Relaxed structures: Fm-3m Xe(110) on F-43m ScNiBi(110)

1 cell of Xe(110) on 1 of ScNiBi(110), with [1-10] along [1-10]; the film is strained by +1.2% and +1.2% in the plane and −0.4% along its normal. The learned potential PET-MAD placed the film on the substrate, for up to three pairs of terminations. DFT then relaxed up to 6 Å on each side of the interface, with the rest of the substrate held and the rest of the film rigid, and the same atoms of each slab alone.

The interface (Bi11Ni11Sc11Xe9), relaxed in r2SCAN+rVV10:
42
Lattice="4.3807 0 0 0 6.1952 0 0 0 56" pbc="T T F"
Bi 0.001 3.163 6.873
Sc 4.378 0.108 7.18
Ni 2.191 1.647 7.25
Sc 2.192 3.093 9.197
Ni 0 4.637 9.241
Bi 2.188 6.178 9.278
Sc 0 0.001 11.443
Ni 2.192 1.552 11.448
Bi 0 3.099 11.43
Bi 2.19 0 13.614
Sc 2.19 3.098 13.614
Ni 0 4.646 13.614
Sc 0 0 15.805
Ni 2.19 1.549 15.805
Bi 0 3.098 15.805
Bi 2.19 0 17.995
Sc 2.19 3.098 17.995
Ni 0 4.646 17.995
Sc 0 0 20.185
Ni 2.19 1.549 20.185
Bi 0 3.098 20.185
Bi 2.19 0 22.376
Sc 2.19 3.098 22.376
Ni 0 4.646 22.376
Sc 0 0.014 24.552
Ni 2.191 1.548 24.556
Bi 0 3.106 24.579
Bi 2.191 6.164 26.711
Sc 2.191 3.078 26.811
Ni 0 4.678 26.764
Sc 0.001 0.112 28.782
Ni 2.191 1.616 28.76
Bi 0.001 3.215 29.143
Xe 2.196 0.124 31.624
Xe 0.015 3.179 33.706
Xe 2.219 0.062 35.919
Xe 0.047 3.155 38.076
Xe 2.237 0.057 40.232
Xe 0.047 3.155 42.388
Xe 2.239 0.057 44.599
Xe 0.058 3.15 46.788
Xe 2.258 0.054 49.024

The strained slab of Fm-3m Xe(110) alone (Xe9), relaxed in r2SCAN+rVV10:
9
Lattice="4.3807 0 0 0 6.1952 0 0 0 30.72" pbc="T T F"
Xe 2.24 0.047 6.574
Xe 0.048 3.146 8.809
Xe 2.248 0.049 10.997
Xe 0.066 3.146 13.198
Xe 2.256 0.049 15.354
Xe 0.066 3.146 17.51
Xe 2.258 0.048 19.721
Xe 0.077 3.141 21.91
Xe 2.277 0.045 24.146
